Relaxed structures from a DFT study of interstitial O in amorphous In-Ga oxide (In:Ga = 1:2)

They can include metastable forms and reference structures, such as a clean host or a free molecule. Learned potentials proposed many of the starting structures, and made any amorphous part.

A periodic cell (Ga48In24O109), relaxed in r2SCAN:
181
Lattice="13.1812 0 0 0 13.1812 0 0 0 13.1812" pbc="T T T"
O 5.847 10.784 0.012
O 8.005 8.576 0.245
In 1.231 8.69 0.209
In 3.689 10.847 0.231
Ga 8.209 0.628 0.288
O 2.896 4.476 0.437
O 1.58 1.908 0.489
O 7.828 5.273 0.653
Ga 9.68 8.776 0.899
O 8.52 12.122 0.927
In 11.772 6.582 0.973
O 5.24 7.276 0.988
Ga 4.801 0.614 1.077
O 8.667 2.215 1.09
In 6.874 3.414 1.144
O 3.24 12.764 1.082
O 1.676 10.541 1.41
Ga 6.842 11.445 1.446
Ga 10.495 11.844 1.393
In 7.262 7.053 1.582
Ga 0.767 12.128 1.637
O 4.756 2.34 1.719
In 10.722 2.24 1.855
O 9.581 7.207 1.877
O 12.301 11.339 1.967
O 2.231 8.035 2.067
O 10.054 10.117 2.108
Ga 2.477 4.778 2.192
O 12.608 8.089 2.159
Ga 1.27 2 2.284
O 12.757 2.793 2.324
O 4.187 10.053 2.293
O 10.459 0.199 2.427
O 0.732 5.54 2.376
O 5.679 12.613 2.359
O 11.136 5.091 2.453
O 7.18 10.076 2.548
In 4.336 7.758 2.828
O 1.101 0.271 2.92
Ga 12.196 9.782 2.944
Ga 2.384 9.909 3.131
O 2.39 3.17 3.166
O 6.592 3.602 3.172
Ga 12.685 4.404 3.207
Ga 0.915 7.403 3.175
O 3.549 5.776 3.288
Ga 9.983 6.204 3.405
O 6.312 7.401 3.405
Ga 4.694 11.425 3.445
Ga 8.67 10.222 3.528
In 4.728 2.688 3.746
O 10.232 2.414 3.903
O 0.677 9.535 3.898
O 8.352 5.697 3.996
Ga 9.618 0.425 4.1
O 2.92 11.602 4.06
O 7.914 1.145 4.217
In 8.194 3.422 4.432
O 8.841 8.582 4.368
O 3.368 8.82 4.405
O 11.292 10.034 4.515
O 8.836 11.785 4.472
Ga 1.758 12.922 4.611
O 10.979 7.002 4.692
Ga 7.557 7.251 4.692
O 1.174 6.721 4.84
O 5.896 11.404 4.827
O 5.104 0.886 4.892
Ga 6.759 13.111 4.918
O 12.432 4.4 5.019
In 2.968 5.451 5.284
O 4.357 3.85 5.396
Ga 11.216 3.007 5.545
Ga 10.441 8.666 5.452
O 0.309 12.217 5.459
O 12.696 1.798 5.632
O 2.428 1.066 5.712
O 10.377 0.286 5.824
O 9.66 4.046 5.808
In 12.591 6.36 5.856
In 13.001 10.189 5.877
O 4.685 6.838 6.129
Ga 3.094 8.791 6.179
Ga 12.173 0.043 6.284
O 7.229 3.321 6.348
Ga 4.08 0.737 6.51
O 7.283 7.476 6.476
O 12.017 8.388 6.55
In 9.37 11.732 6.641
O 1.823 4.458 6.722
O 9.433 9.635 6.741
O 7.312 12.636 6.728
In 1.093 2.49 6.813
Ga 5.488 3.589 6.821
O 3.315 6.992 6.768
O 1.591 9.604 6.824
In 5.787 10.962 6.856
O 11.584 11.408 7.111
O 4.466 9.422 7.25
Ga 8.863 3.37 7.367
O 5.05 1.945 7.513
O 4.462 12.428 7.537
O 10.838 2.83 7.551
Ga 5.958 6.711 7.596
Ga 8.381 8.527 7.767
O 12.956 6.366 7.894
O 5.387 4.955 8.026
O 12.269 0.641 8.061
O 8.729 1.637 8.113
O 7.269 10.108 8.177
In 6.772 0.934 8.279
Ga 1.112 5.158 8.309
O 10.061 7.502 8.282
O 2.068 1.583 8.444
Ga 11.944 7.935 8.423
Ga 10.452 1.06 8.558
O 0.197 3.559 8.578
Ga 1.391 9.951 8.667
O 8.471 4.54 8.777
O 12.759 9.664 8.836
O 7.601 7.218 8.882
O 1.796 11.747 8.872
Ga 11.64 3.549 9.027
Ga 11.553 11.16 8.997
O 9.94 12.419 8.984
O 5.065 7.317 9.143
Ga 4.226 8.933 9.073
In 0.654 0.23 9.342
Ga 9.381 6.111 9.297
O 2.522 8.93 9.578
O 10.943 5.069 9.726
O 2.177 5.629 9.658
Ga 6.775 10.982 9.736
In 3.7 12.081 9.669
In 4.277 5.361 9.834
O 6.629 2.386 9.851
O 5.009 10.443 9.864
O 6.673 12.79 9.893
O 4.195 0.872 9.991
Ga 2.855 2.105 10.043
O 11.046 2.086 10.12
Ga 7.433 3.924 10.239
O 12.041 7.614 10.298
O 10.618 10.195 10.37
O 12.442 12.22 10.361
Ga 6.902 6.972 10.561
O 6.264 5.269 10.674
O 3.406 3.598 10.976
O 1.405 1.284 11.072
O 8.713 6.477 11.075
O 7.899 10.536 11.124
In 9.534 11.896 11.088
In 12.148 5.818 11.239
In 5.783 1.224 11.315
Ga 11.653 9.036 11.366
O 0.251 4.212 11.545
Ga 9.98 2.232 11.628
O 8.777 3.639 11.571
O 6 8.221 11.564
O 3.775 6.295 11.676
O 3.013 11.976 11.706
O 8.991 0.665 11.77
In 1.96 5.376 11.856
O 13.151 9.871 12.126
Ga 12.659 11.652 12.103
In 0.056 2.348 12.376
Ga 6.938 9.589 12.368
O 5.869 3.259 12.548
Ga 9.043 5.283 12.463
Ga 2.364 0.316 12.632
O 3.959 1.391 12.577
Ga 4.471 7.664 12.573
O 3.192 8.961 12.687
O 10.844 5.336 12.786
O 0.414 6.772 12.757
O 10.899 11.783 12.751
Ga 4.051 3.232 12.861
O 10.983 8.296 12.924
O 11.269 2.189 12.974
O 0.526 12.784 13.096
O 6.399 0.481 13.175

A periodic cell (Ga48In24O109), relaxed in HSE06:
181
Lattice="13.1812 0 0 0 13.1812 0 0 0 13.1812" pbc="T T T"
O 5.849 10.775 0.009
O 7.991 8.59 0.247
In 1.256 8.705 0.197
In 3.697 10.861 0.237
Ga 8.193 0.623 0.272
O 2.9 4.473 0.415
O 1.54 1.892 0.5
O 7.82 5.275 0.647
Ga 9.66 8.783 0.91
O 8.507 12.127 0.921
In 11.768 6.62 0.961
O 5.227 7.278 0.985
Ga 4.803 0.628 1.076
O 8.665 2.202 1.079
In 6.883 3.41 1.148
O 3.252 12.774 1.074
O 1.684 10.542 1.411
Ga 6.837 11.442 1.441
Ga 10.489 11.831 1.395
In 7.248 7.055 1.559
Ga 0.758 12.115 1.644
O 4.8 2.331 1.751
In 10.719 2.201 1.851
O 9.545 7.221 1.885
O 12.294 11.319 1.964
O 2.229 8.042 2.059
O 10.022 10.127 2.106
Ga 2.495 4.74 2.179
O 12.609 8.07 2.205
Ga 1.246 1.986 2.294
O 12.734 2.785 2.336
O 4.186 10.057 2.295
O 5.676 12.608 2.345
O 10.453 0.184 2.43
O 11.161 5.159 2.446
O 0.755 5.506 2.362
O 7.163 10.095 2.564
In 4.34 7.756 2.83
O 1.095 0.255 2.93
Ga 12.235 9.778 2.964
O 2.385 3.149 3.148
Ga 0.938 7.334 3.133
Ga 2.389 9.911 3.132
O 6.632 3.595 3.172
Ga 12.675 4.408 3.192
O 3.524 5.778 3.282
Ga 9.983 6.23 3.405
O 6.319 7.385 3.384
Ga 4.703 11.426 3.443
Ga 8.658 10.223 3.529
In 4.79 2.671 3.76
O 10.237 2.415 3.891
O 0.691 9.598 3.913
O 8.371 5.696 4.019
Ga 9.621 0.424 4.103
O 2.934 11.61 4.06
O 7.925 1.142 4.241
In 8.21 3.427 4.444
O 8.831 8.593 4.377
O 3.37 8.816 4.394
O 11.299 10.026 4.514
O 8.839 11.782 4.476
Ga 1.763 12.912 4.624
O 10.948 7.003 4.727
Ga 7.558 7.248 4.683
O 1.16 6.708 4.819
O 5.893 11.415 4.836
O 5.129 0.888 4.905
Ga 6.777 13.104 4.94
O 12.416 4.415 5.002
In 2.959 5.427 5.268
O 4.369 3.844 5.383
Ga 11.226 3.009 5.542
Ga 10.436 8.676 5.458
O 0.317 12.226 5.494
O 2.438 1.051 5.732
O 12.704 1.81 5.665
O 10.393 0.27 5.813
O 9.665 4.018 5.816
In 12.583 6.378 5.84
In 12.997 10.198 5.88
O 4.698 6.845 6.119
Ga 3.084 8.794 6.165
Ga 12.178 0.051 6.303
O 7.233 3.343 6.348
Ga 4.098 0.729 6.51
O 7.284 7.467 6.469
O 12.015 8.4 6.552
In 9.384 11.725 6.617
O 1.829 4.449 6.718
O 3.343 6.985 6.698
O 9.423 9.637 6.745
O 7.329 12.62 6.74
In 1.106 2.489 6.827
Ga 5.492 3.587 6.82
O 1.585 9.603 6.821
In 5.779 10.961 6.854
O 11.572 11.406 7.124
O 4.451 9.429 7.234
Ga 8.864 3.359 7.373
O 5.078 1.935 7.507
O 4.47 12.424 7.539
O 10.833 2.816 7.559
Ga 5.955 6.706 7.583
Ga 8.368 8.52 7.757
O 12.959 6.376 7.869
O 5.363 4.958 8.014
O 12.267 0.627 8.082
O 8.73 1.625 8.107
O 7.243 10.092 8.172
In 6.786 0.926 8.288
Ga 1.104 5.166 8.296
O 10.056 7.506 8.294
Ga 11.94 7.935 8.421
O 2.041 1.59 8.467
Ga 10.452 1.056 8.579
O 0.185 3.578 8.566
Ga 1.389 9.953 8.663
O 8.477 4.527 8.785
O 12.758 9.662 8.838
O 7.596 7.209 8.873
O 1.807 11.744 8.894
Ga 11.633 3.549 9.021
Ga 11.552 11.16 9.009
O 9.951 12.423 9.021
O 5.061 7.322 9.125
Ga 4.224 8.939 9.053
Ga 9.377 6.106 9.293
In 0.657 0.217 9.352
O 2.524 8.927 9.557
O 10.95 5.074 9.72
O 2.169 5.622 9.652
Ga 6.77 10.982 9.724
In 3.706 12.08 9.68
In 4.263 5.38 9.819
O 5.004 10.444 9.85
O 6.652 2.365 9.871
O 6.64 12.784 9.88
O 4.175 0.871 10.002
Ga 2.838 2.102 10.056
O 11.037 2.099 10.125
Ga 7.431 3.919 10.245
O 12.043 7.61 10.303
O 10.63 10.196 10.391
O 12.463 12.204 10.367
Ga 6.893 6.96 10.545
O 6.249 5.261 10.65
O 3.411 3.605 10.952
O 1.387 1.291 11.081
O 8.696 6.461 11.066
O 7.892 10.551 11.116
In 9.542 11.887 11.099
In 12.138 5.818 11.237
In 5.761 1.223 11.31
Ga 11.659 9.028 11.375
Ga 9.979 2.229 11.636
O 8.782 3.64 11.573
O 0.253 4.238 11.567
O 6.008 8.209 11.562
O 3.763 6.309 11.665
O 3.034 11.992 11.716
O 9.007 0.656 11.775
In 1.953 5.403 11.853
O 13.146 9.863 12.142
Ga 12.659 11.644 12.11
In 0.058 2.372 12.378
Ga 6.936 9.59 12.353
Ga 9.038 5.283 12.46
Ga 2.361 0.321 12.644
O 3.944 1.423 12.586
O 5.876 3.266 12.561
Ga 4.472 7.67 12.567
O 3.205 8.977 12.688
Ga 4.06 3.264 12.809
O 10.836 5.378 12.781
O 0.417 6.797 12.761
O 10.9 11.788 12.756
O 10.975 8.315 12.943
O 11.276 2.206 12.975
O 0.538 12.756 13.102
O 6.386 0.488 13.154

A periodic cell (Ga48In24O109, charge -1, net moment 1 μB), relaxed in r2SCAN:
181
Lattice="13.1812 0 0 0 13.1812 0 0 0 13.1812" pbc="T T T"
O 5.903 10.747 0.013
Ga 8.202 0.576 0.233
O 8.045 8.63 0.186
In 1.278 8.701 0.187
In 3.737 10.836 0.167
O 1.658 1.929 0.488
O 3.037 4.609 0.633
O 7.907 5.292 0.608
O 5.224 7.254 0.882
O 8.534 12.079 0.902
Ga 4.83 0.562 1.038
In 11.879 6.547 0.987
Ga 9.683 8.75 0.953
O 8.697 2.155 1.054
In 6.978 3.441 1.072
O 3.248 12.712 1.054
O 1.691 10.532 1.355
Ga 10.507 11.811 1.39
In 7.245 7.08 1.501
Ga 6.898 11.347 1.474
Ga 0.786 12.121 1.589
O 4.62 2.285 1.713
In 10.724 2.149 1.861
O 9.406 7.274 2.017
O 12.323 11.323 1.963
O 2.186 8.04 2.087
O 4.201 10.048 2.242
O 10.092 10.098 2.161
Ga 1.269 2.029 2.272
O 12.739 2.803 2.307
Ga 2.406 4.853 2.311
O 12.514 8.07 2.263
O 5.719 12.576 2.299
O 0.658 5.572 2.435
O 10.449 0.125 2.473
O 11.069 5.136 2.463
O 7.272 10.016 2.605
In 4.308 7.756 2.744
O 1.071 0.281 2.864
Ga 12.122 9.783 2.977
O 6.595 3.546 3.098
Ga 2.387 9.909 3.095
O 2.346 3.204 3.208
Ga 12.598 4.406 3.213
O 6.275 7.36 3.348
Ga 0.852 7.485 3.252
O 3.521 5.832 3.358
Ga 4.665 11.446 3.382
Ga 9.946 6.231 3.48
Ga 8.749 10.152 3.629
In 4.664 2.76 3.708
O 10.217 2.343 3.893
O 0.675 9.553 3.871
O 2.895 11.621 3.988
Ga 9.599 0.355 4.146
O 8.324 5.683 4.124
O 7.902 1.107 4.167
In 8.148 3.361 4.432
O 3.413 8.86 4.367
O 8.807 8.556 4.574
O 11.255 9.959 4.583
O 8.871 11.718 4.57
Ga 1.718 12.928 4.551
Ga 7.482 7.245 4.687
O 11.001 6.952 4.77
O 5.849 11.486 4.779
Ga 6.668 0.028 4.925
O 5.039 0.981 4.873
O 1.154 6.787 4.896
O 12.35 4.365 5.014
O 4.409 3.982 5.347
In 2.87 5.468 5.328
O 0.304 12.192 5.436
Ga 11.185 2.945 5.526
O 2.379 1.128 5.572
O 12.641 1.725 5.59
Ga 10.497 8.562 5.634
O 9.619 3.959 5.773
O 10.332 0.253 5.898
In 13.068 10.151 5.865
In 12.609 6.257 5.983
Ga 3.151 8.709 6.147
Ga 12.149 13.161 6.288
O 7.212 3.175 6.393
O 6.892 7.588 6.434
Ga 3.964 0.85 6.492
O 1.556 4.454 6.544
O 3.758 6.96 6.499
O 12.177 8.382 6.555
In 9.329 11.687 6.731
O 7.214 12.768 6.712
In 1.028 2.446 6.764
Ga 5.478 3.648 6.801
O 1.695 9.6 6.802
In 5.634 11.111 6.798
O 9.458 9.551 6.918
O 11.623 11.335 7.122
O 4.529 9.41 7.212
Ga 5.411 6.835 7.334
Ga 8.89 3.388 7.378
O 4.961 2.028 7.485
O 10.852 2.818 7.542
O 4.291 12.51 7.479
Ga 7.992 8.708 7.601
O 5.446 5.09 7.901
O 0.225 6.44 7.905
O 10.58 6.929 7.879
O 12.254 0.598 8.047
O 7.18 10.353 8.064
In 6.742 1.113 8.218
O 8.735 1.703 8.249
O 2.033 1.435 8.305
Ga 1.292 4.963 8.41
Ga 12.153 7.808 8.428
Ga 10.453 1.022 8.542
O 0.221 3.441 8.618
O 8.555 4.637 8.712
Ga 1.491 9.893 8.66
O 2.936 4.099 8.859
O 12.863 9.582 8.888
O 1.819 11.685 8.946
O 9.903 12.37 8.913
Ga 11.662 3.484 9.042
O 8.152 7.588 8.982
Ga 11.616 11.047 8.981
O 5.378 7.492 9.066
Ga 4.336 9.012 9.086
Ga 9.603 6.179 9.22
In 0.659 0.197 9.324
O 2.617 8.758 9.463
In 3.711 12.301 9.627
Ga 6.731 11.169 9.694
Ga 2.765 2.411 9.818
O 6.525 2.619 9.783
O 4.984 10.582 9.826
O 6.49 12.959 9.819
O 10.989 4.924 9.866
In 4.469 5.005 9.943
O 4.094 1.125 9.968
O 11.082 1.996 10.121
Ga 7.601 4.01 10.181
O 1.062 5.696 10.204
Ga 6.987 7.065 10.302
O 11.848 7.572 10.307
O 12.416 12.192 10.337
O 10.637 10.168 10.369
O 6.391 5.344 10.609
O 1.411 1.315 10.998
O 8.776 6.393 10.988
O 7.867 10.659 11.037
In 9.604 11.885 11.047
In 12.3 5.783 11.213
In 5.72 1.417 11.278
O 3.302 3.611 11.321
O 3.716 6.372 11.392
Ga 11.625 8.991 11.401
O 6.073 8.227 11.475
Ga 10.013 2.188 11.618
O 8.808 3.594 11.588
O 9.01 0.623 11.725
O 3.054 11.991 11.654
O 0.287 4.167 11.914
In 2.053 5.324 12.097
O 13.157 9.842 12.1
Ga 12.674 11.623 12.074
Ga 6.987 9.61 12.27
In 0.067 2.196 12.372
Ga 9.137 5.298 12.409
Ga 4.524 7.627 12.412
Ga 2.41 0.326 12.564
O 4.007 1.327 12.597
O 5.797 3.318 12.603
O 3.243 8.933 12.65
O 10.922 5.368 12.782
O 10.922 11.755 12.75
O 0.47 6.8 12.857
O 11.28 2.082 12.983
O 11.015 8.297 13.008
O 0.532 12.804 13.045
O 6.413 0.545 13.099
Ga 3.989 3.144 13.091

A periodic cell (Ga48In24O109, charge -1, net moment 1 μB), relaxed in HSE06:
181
Lattice="13.1812 0 0 0 13.1812 0 0 0 13.1812" pbc="T T T"
O 5.904 10.736 0.01
Ga 8.191 0.568 0.218
O 8.039 8.634 0.192
In 1.3 8.713 0.179
In 3.744 10.851 0.167
O 1.622 1.909 0.505
O 3.031 4.596 0.642
O 7.913 5.307 0.597
O 5.217 7.263 0.885
O 8.524 12.082 0.899
Ga 4.828 0.57 1.041
O 8.708 2.142 1.035
In 11.904 6.564 0.974
Ga 9.674 8.744 0.962
O 3.259 12.713 1.048
In 7.023 3.452 1.063
O 1.693 10.532 1.365
Ga 10.501 11.798 1.388
In 7.234 7.084 1.492
Ga 6.892 11.348 1.468
Ga 0.778 12.111 1.598
O 4.616 2.28 1.73
In 10.731 2.116 1.854
O 9.365 7.289 2.035
O 12.316 11.313 1.968
O 2.189 8.045 2.079
O 4.201 10.051 2.243
O 10.077 10.097 2.159
Ga 1.252 2.018 2.288
O 12.725 2.802 2.312
Ga 2.407 4.833 2.322
O 12.508 8.059 2.284
O 5.714 12.571 2.291
O 0.668 5.563 2.431
O 10.444 0.112 2.466
O 11.088 5.191 2.455
O 7.262 10.035 2.614
In 4.308 7.755 2.747
O 1.072 0.269 2.878
Ga 12.135 9.777 2.985
O 6.633 3.525 3.079
Ga 2.391 9.911 3.094
O 2.335 3.191 3.207
Ga 12.591 4.415 3.2
Ga 0.866 7.476 3.238
O 6.274 7.35 3.337
O 3.511 5.836 3.357
Ga 4.671 11.444 3.38
Ga 9.943 6.25 3.478
Ga 8.739 10.152 3.629
In 4.711 2.753 3.706
O 10.232 2.337 3.878
O 0.679 9.556 3.873
O 2.903 11.62 3.988
Ga 9.608 0.352 4.144
O 8.334 5.685 4.136
O 7.918 1.104 4.192
In 8.164 3.364 4.431
O 3.409 8.854 4.359
O 8.795 8.562 4.579
O 11.261 9.95 4.583
O 8.88 11.715 4.569
Ga 1.724 12.915 4.566
Ga 7.479 7.243 4.681
O 10.971 6.953 4.796
O 5.84 11.496 4.79
Ga 6.689 0.019 4.943
O 5.068 0.986 4.874
O 1.155 6.775 4.881
O 12.347 4.377 5
O 4.423 3.971 5.329
In 2.884 5.463 5.322
Ga 11.202 2.945 5.519
O 0.307 12.188 5.452
O 2.394 1.097 5.606
O 12.658 1.733 5.62
Ga 10.486 8.572 5.641
O 9.633 3.935 5.766
O 10.355 0.237 5.881
In 12.607 6.279 5.949
In 13.059 10.149 5.864
Ga 3.142 8.712 6.138
Ga 12.161 13.165 6.301
O 7.221 3.227 6.367
O 6.877 7.582 6.425
Ga 4.003 0.841 6.481
O 1.596 4.43 6.533
O 3.752 6.964 6.481
O 12.167 8.386 6.554
In 9.358 11.687 6.712
O 7.227 12.743 6.722
In 1.05 2.441 6.776
Ga 5.488 3.646 6.791
O 1.688 9.608 6.792
In 5.632 11.104 6.798
O 9.426 9.562 6.909
O 11.611 11.332 7.127
O 4.515 9.415 7.2
Ga 5.399 6.831 7.328
Ga 8.888 3.375 7.365
O 5.006 2.015 7.475
O 10.846 2.806 7.541
O 4.313 12.512 7.486
Ga 7.975 8.701 7.598
O 5.406 5.087 7.888
O 0.191 6.417 7.87
O 10.55 6.986 7.922
O 12.251 0.579 8.065
O 7.135 10.32 8.076
In 6.753 1.079 8.242
O 8.732 1.676 8.194
O 2.006 1.456 8.342
Ga 1.28 4.966 8.372
Ga 12.152 7.806 8.428
Ga 10.449 1.019 8.547
O 0.201 3.468 8.6
Ga 1.486 9.912 8.649
O 8.561 4.61 8.717
O 2.907 4.115 8.89
O 12.862 9.589 8.872
O 9.908 12.368 8.929
Ga 11.646 3.489 9.032
O 8.104 7.561 8.965
Ga 11.617 11.05 8.988
O 1.829 11.698 8.956
O 5.336 7.477 9.063
Ga 4.318 9.015 9.069
Ga 9.579 6.172 9.214
In 0.659 0.199 9.342
O 2.602 8.765 9.438
In 3.717 12.309 9.636
Ga 6.71 11.149 9.698
Ga 2.752 2.423 9.846
O 6.585 2.562 9.817
O 4.962 10.574 9.826
O 6.458 12.934 9.821
O 10.997 4.942 9.851
In 4.433 5.044 9.936
O 4.082 1.134 9.978
O 11.054 2.011 10.113
Ga 7.6 3.999 10.188
O 1.089 5.743 10.188
Ga 6.961 7.046 10.295
O 11.915 7.579 10.322
O 12.434 12.179 10.342
O 10.651 10.167 10.385
O 6.367 5.323 10.578
O 1.392 1.327 11.016
O 8.752 6.38 10.975
O 7.861 10.656 11.034
In 9.602 11.871 11.049
In 12.3 5.777 11.207
In 5.697 1.417 11.287
O 3.317 3.628 11.331
O 3.702 6.379 11.415
Ga 11.635 8.985 11.413
O 6.074 8.215 11.476
Ga 10.012 2.182 11.627
O 8.821 3.602 11.59
O 9.026 0.609 11.729
O 3.073 12.014 11.661
O 0.306 4.188 11.874
In 2.053 5.324 12.12
O 13.153 9.841 12.124
Ga 12.671 11.62 12.082
Ga 6.987 9.602 12.266
In 0.076 2.247 12.382
Ga 9.146 5.306 12.4
Ga 4.52 7.64 12.418
Ga 2.401 0.332 12.578
O 3.993 1.35 12.612
O 5.815 3.311 12.63
O 3.252 8.955 12.649
O 10.926 5.404 12.773
O 10.918 11.753 12.75
O 0.49 6.812 12.868
O 11.292 2.096 12.979
O 11.007 8.298 13.017
O 6.402 0.543 13.089
Ga 4.011 3.16 13.102
O 0.543 12.774 13.054

A periodic cell (Ga48In24O109, charge -2), relaxed in r2SCAN:
181
Lattice="13.1812 0 0 0 13.1812 0 0 0 13.1812" pbc="T T T"
O 5.918 10.742 0.022
Ga 8.2 0.568 0.229
O 8.052 8.625 0.183
In 1.307 8.729 0.152
In 3.756 10.848 0.171
O 1.677 1.883 0.504
O 3.058 4.61 0.605
O 7.912 5.294 0.609
In 11.953 6.529 0.92
O 5.231 7.265 0.903
O 8.536 12.076 0.91
Ga 4.846 0.565 1.033
Ga 9.691 8.736 0.955
O 8.685 2.142 1.064
In 6.98 3.444 1.072
O 3.276 12.711 1.064
O 1.699 10.537 1.351
Ga 10.505 11.798 1.391
In 7.246 7.08 1.516
Ga 6.907 11.335 1.488
Ga 0.77 12.109 1.592
O 4.655 2.288 1.708
In 10.724 2.129 1.85
O 9.369 7.293 2.043
O 12.317 11.301 1.964
O 2.192 8.055 2.09
O 4.206 10.052 2.246
O 10.088 10.09 2.166
Ga 1.277 2.011 2.278
O 12.744 2.777 2.296
Ga 2.423 4.842 2.279
O 12.483 8.03 2.298
O 5.736 12.577 2.307
O 11.08 5.145 2.416
O 0.676 5.565 2.42
O 10.456 0.11 2.477
O 7.283 10.003 2.617
In 4.306 7.747 2.763
O 1.066 0.266 2.872
Ga 12.114 9.757 2.98
O 6.596 3.558 3.101
Ga 2.385 9.905 3.092
O 2.358 3.196 3.193
Ga 12.599 4.399 3.165
Ga 0.853 7.468 3.232
O 3.513 5.82 3.36
O 6.272 7.345 3.37
Ga 4.662 11.453 3.381
Ga 9.967 6.228 3.456
Ga 8.764 10.14 3.641
In 4.666 2.758 3.704
O 10.225 2.336 3.883
O 0.671 9.562 3.867
O 2.896 11.622 3.994
Ga 9.602 0.351 4.145
O 8.342 5.677 4.112
O 7.907 1.109 4.173
In 8.156 3.37 4.424
O 3.418 8.871 4.372
O 8.809 8.551 4.596
O 11.242 9.945 4.583
O 8.866 11.719 4.568
Ga 1.721 12.929 4.561
Ga 7.496 7.231 4.694
O 10.995 6.932 4.778
O 5.846 11.483 4.78
Ga 6.67 0.023 4.918
O 5.04 0.975 4.869
O 1.165 6.797 4.886
O 12.358 4.351 4.964
In 2.852 5.454 5.338
O 4.386 3.961 5.352
O 0.309 12.188 5.443
Ga 11.2 2.942 5.51
O 2.381 1.136 5.575
O 12.663 1.731 5.606
Ga 10.496 8.542 5.654
O 9.634 3.96 5.76
O 10.347 0.249 5.888
In 13.059 10.145 5.861
In 12.625 6.23 5.952
Ga 3.145 8.707 6.149
Ga 12.163 13.167 6.295
O 7.216 3.207 6.377
O 6.902 7.585 6.44
Ga 3.964 0.849 6.492
O 3.758 6.96 6.484
O 1.523 4.495 6.585
O 12.176 8.377 6.551
In 9.333 11.695 6.731
O 7.214 12.764 6.707
In 1.038 2.482 6.797
Ga 5.478 3.65 6.796
O 1.688 9.595 6.808
In 5.633 11.106 6.798
O 9.458 9.572 6.919
O 11.631 11.338 7.127
O 4.529 9.403 7.212
Ga 5.41 6.845 7.327
Ga 8.897 3.406 7.368
O 4.98 2.02 7.476
O 10.862 2.826 7.525
O 4.282 12.501 7.473
Ga 8.011 8.706 7.609
O 5.45 5.098 7.882
O 0.072 6.358 7.896
O 10.476 7.013 7.872
O 12.248 0.602 8.053
O 7.174 10.349 8.062
In 6.754 1.107 8.217
O 8.742 1.703 8.199
O 2.042 1.418 8.304
Ga 12.106 7.786 8.421
Ga 10.448 1.025 8.535
Ga 1.263 5.005 8.527
O 0.235 3.416 8.675
O 8.56 4.64 8.713
Ga 1.47 9.895 8.667
O 2.953 4.074 8.824
O 12.848 9.563 8.896
O 9.891 12.375 8.904
Ga 11.659 3.489 9.028
O 8.111 7.613 9.009
Ga 11.618 11.038 8.983
O 1.788 11.694 8.951
O 5.336 7.473 9.071
Ga 4.33 9.018 9.09
Ga 9.599 6.2 9.242
In 0.644 0.223 9.345
O 2.616 8.8 9.484
In 3.687 12.292 9.625
Ga 6.734 11.166 9.691
Ga 2.782 2.411 9.805
O 6.562 2.598 9.784
O 10.998 4.938 9.842
O 4.984 10.591 9.823
O 6.514 12.957 9.817
In 4.436 5.039 9.915
O 4.102 1.108 9.959
O 11.055 2.004 10.107
Ga 7.603 4.016 10.185
O 1.138 5.78 10.207
Ga 6.958 7.053 10.31
O 11.762 7.546 10.297
O 12.397 12.202 10.336
O 10.636 10.171 10.371
O 6.367 5.328 10.589
O 1.399 1.337 11.012
O 8.734 6.378 10.983
O 7.868 10.659 11.037
In 9.606 11.887 11.042
In 12.42 5.749 11.132
In 5.724 1.41 11.27
O 3.316 3.591 11.298
O 3.755 6.348 11.429
Ga 11.629 8.972 11.392
O 6.068 8.231 11.479
Ga 10.01 2.185 11.619
O 8.813 3.597 11.594
O 9 0.619 11.719
O 3.05 12 11.661
In 2.03 5.293 12.026
O 13.162 9.852 12.065
Ga 12.665 11.624 12.07
O 0.218 4.233 12.268
Ga 6.996 9.605 12.27
In 0.076 2.25 12.414
Ga 9.152 5.309 12.408
Ga 4.53 7.62 12.429
Ga 2.406 0.335 12.577
O 4.015 1.329 12.595
O 5.817 3.306 12.592
O 3.274 8.952 12.645
O 10.927 5.442 12.707
O 10.916 11.758 12.752
O 0.496 6.872 12.851
O 11.266 2.033 12.983
O 11.043 8.335 13.03
O 6.415 0.524 13.086
Ga 4.003 3.153 13.067
O 0.531 12.786 13.05
